Relaxed surfaces of Ag3PS4 (Cm)

Miller indices refer to the conventional cell with roughly a = 8.4 Å, b = 7.7 Å, c = 6.6 Å, beta = 128.5°. A slab's termination, or an adsorbate's site, needn't be the most stable one. Unless it was free, the lattice is the bulk crystal's, which may come from another functional.

A (11-1) slab (18 Ag, 6 P and 24 S atoms), relaxed in r2SCAN+rVV10 with the first 22 atoms held:
48
Lattice="6.7212 0 0 1.348 10.0571 0 0 0 29.2483" pbc="T T F"
Ag 1.35 4.138 12.149
Ag 5.385 9.166 12.149
S 5.605 4.489 12.57
S 2.919 9.518 12.57
Ag 5.134 1.92 12.91
Ag 2.448 6.949 12.91
S 2.708 2.451 13.522
S 6.743 7.48 13.522
P 1.647 0.782 14.149
P 5.682 5.81 14.149
S 6.564 1.382 14.866
S 3.878 6.41 14.866
Ag 2.448 4.39 15.05
Ag 6.482 9.418 15.05
S 6.743 4.898 15.681
S 4.056 9.927 15.681
Ag 5.385 3.249 17.099
Ag 2.698 8.278 17.099
S 2.919 3.601 17.519
S 6.953 8.629 17.519
Ag 2.448 1.032 17.859
Ag 6.482 6.06 17.859
S 3.946 0.531 7.51
S 1.5 5.452 7.554
Ag 7.471 9.619 7.731
S 5.074 3.417 8.334
S 2.629 8.324 8.453
Ag 0.761 3.368 8.756
Ag 5.067 8.388 8.799
P 4.181 1.776 9.152
P 1.63 6.598 9.157
Ag 5.161 5.157 10.038
Ag 1.018 0.127 10.096
S 2.406 2.197 10.074
S 6.621 7.164 10.139
S 5.308 0.845 10.663
S 2.762 5.808 10.719
S 4.03 6.601 18.376
S 6.649 1.525 18.531
P 2.996 4.958 19.093
P 7.046 9.829 19.198
S 3.7 0.009 19.787
Ag 6.289 3.584 19.833
S 1.173 5.48 19.839
Ag 3.22 8.28 19.953
Ag 3.771 2.183 20.598
S 4.095 4.478 20.803
S 7.907 9.143 20.872

A (010) slab (9 Ag, 3 P and 12 S atoms), relaxed in r2SCAN+rVV10:
24
Lattice="6.592 0 0 -1.3744 6.5791 0 0 0 25.4798" pbc="T T F"
S 2.91 2.118 7.046
Ag 1.686 6.456 7.706
S -0.042 2.563 8.556
P 2.01 2.789 8.722
S 2.664 4.731 8.932
Ag 6.519 0.313 9.462
S 2.716 1.907 10.509
Ag 1.189 5.936 10.567
Ag 5.137 2.516 10.769
S 5.449 5.102 11.086
S -0.232 1.455 12.74
Ag 2.44 3.091 12.74
S 2.579 5.62 12.74
P 4.592 6.03 12.74
S 5.449 5.102 14.394
Ag 5.137 2.516 14.711
Ag 1.189 5.936 14.912
S 2.716 1.907 14.971
Ag 6.519 0.313 16.018
S 2.664 4.731 16.548
P 2.01 2.789 16.758
S -0.042 2.563 16.924
Ag 1.686 6.456 17.774
S 2.91 2.118 18.434

A (11-1) slab (9 Ag, 3 P and 12 S atoms), relaxed in r2SCAN+rVV10 with the first 8 atoms held:
24
Lattice="5.7012 0 0 -2.534 5.9281 0 0 0 27.8309" pbc="T T F"
Ag 2.688 3.141 12.149
S 1.216 1.131 12.57
Ag 0.726 5.433 12.91
S -0.886 3.544 13.522
P 0.087 1.821 14.149
S 4.409 0.513 14.866
Ag 2.983 4.227 15.05
S 1.391 2.327 15.681
S 1.221 3.902 7.416
Ag 3.085 5.376 7.67
S 1.943 0.451 8.384
Ag 3.008 2.637 8.729
P 0.382 4.678 9.157
S -0.878 3.373 10.085
Ag 0.354 1.181 10.212
S 1.727 5.226 10.598
Ag 2.36 0.255 17.048
S -1.727 4.279 17.426
Ag 0.298 2.755 17.989
S 4.447 0.778 18.368
P 2.948 5.033 19.121
Ag 2.438 1.387 19.718
S 1.593 3.695 19.856
S -1.534 5.511 20.61

A (001) slab (9 Ag, 3 P and 12 S atoms), relaxed in r2SCAN+rVV10 with the first 10 atoms held:
24
Lattice="5.7012 0 0 -0.4823 5.6808 0 0 0 29.8948" pbc="T T F"
Ag 2.236 0.918 12.365
Ag 4.493 3.375 12.365
S 0.836 4.47 13.615
S 3.344 2.165 14.203
P 1.965 3.433 14.991
Ag 5.547 0.141 15.159
S 0.661 2.345 16.184
S 2.938 4.824 16.184
Ag 1.808 0.604 17.53
Ag 4.77 3.828 17.53
Ag 2.237 0.455 8.271
S 4.149 1.788 8.446
S -0.069 4.781 8.76
P 5.096 0.506 9.782
Ag 2.442 2.95 9.974
S 0.401 1.846 11.026
S 3.303 5.129 11.007
S 3.816 1.689 18.862
S 0.167 5.116 19.343
P 4.98 0.686 20.238
Ag 2.305 3.202 20.306
S 0.174 2.122 21.43
S 3.503 5.087 21.542
Ag 2.061 0.737 21.815

A (110) slab (18 Ag, 6 P and 24 S atoms), relaxed in r2SCAN+rVV10 with the first 20 atoms held:
48
Lattice="6.592 0 0 -1.3744 10.1387 0 0 0 29.4175" pbc="T T F"
Ag 5.215 4.268 12.206
Ag 1.231 9.337 12.206
S 5.464 1.747 12.601
S 1.48 6.816 12.601
Ag 1.183 2.618 12.842
Ag 3.792 7.687 12.842
S 2.638 0.837 14.128
S 5.246 5.907 14.128
P 4.669 1.062 14.391
P 0.686 6.131 14.391
S 1.48 4.255 14.785
S 4.089 9.325 14.785
Ag 3.792 4.356 15.683
Ag -0.191 9.426 15.683
S 5.215 2.332 15.88
S 1.232 7.401 15.88
Ag 1.231 3.467 17.212
Ag 3.84 8.537 17.212
S 1.48 0.947 17.607
S 4.089 6.016 17.607
S 2.764 2.312 7.466
S 5.541 7.415 7.473
Ag 5.248 9.735 7.979
Ag 4.69 3.401 8.348
Ag 1.118 8.137 8.485
S 2.767 6.343 8.749
S -0.001 1.715 9.065
P 2.064 1.833 9.284
P 4.672 6.811 9.263
S 5.634 5.056 9.828
S 1.495 10.113 9.867
Ag 5.238 0.121 10.634
Ag 1.427 5.251 10.615
S 2.596 3.066 10.84
S 5.113 8.113 10.792
Ag 3.74 1.897 17.812
Ag -0.207 6.893 17.8
S 5.221 0.058 19.057
S 1.369 5.113 19.109
P 0.676 0.099 19.38
P 3.417 5.371 19.452
S 4.458 3.56 19.691
S 0.036 8.4 19.811
Ag 2.469 8.398 20.027
Ag 0.283 3.33 20.305
Ag 2.908 2.137 20.706
S 3.758 6.516 21.023
S 0.846 1.115 21.191

A (10-1) slab (12 Ag, 4 P and 16 S atoms), relaxed in r2SCAN+rVV10 with the first 11 atoms held:
32
Lattice="6.7212 0 0 0 7.7142 0 0 0 27.0732" pbc="T T F"
Ag 5.134 2.189 12.265
Ag 5.134 5.525 12.265
P 1.647 3.857 12.485
Ag 1.35 0 13.105
S 2.708 2.174 13.076
S 2.708 5.54 13.076
S 6.564 3.857 13.421
S 5.605 0 13.653
Ag 2.448 1.668 15.492
Ag 2.448 6.046 15.492
P 5.682 0 15.712
S 3.603 0 7.299
P 4.169 0 9.131
S 5.298 1.729 9.691
S 5.298 5.985 9.691
Ag 0.919 1.403 9.994
Ag 4.032 3.857 9.954
Ag 0.919 6.311 9.994
S 1.571 3.857 10.439
S 2.768 0 10.637
Ag 5.406 3.857 16.171
S 0.025 1.661 16.364
S 0.025 6.053 16.364
S 3.849 0 16.586
S 3.008 3.857 16.971
Ag 6.274 2.36 18.691
Ag 6.274 5.354 18.691
P 3.067 3.857 19.045
Ag 3.694 0 19.143
S 4.081 2.263 19.902
S 1.188 3.857 19.867
S 4.081 5.452 19.902
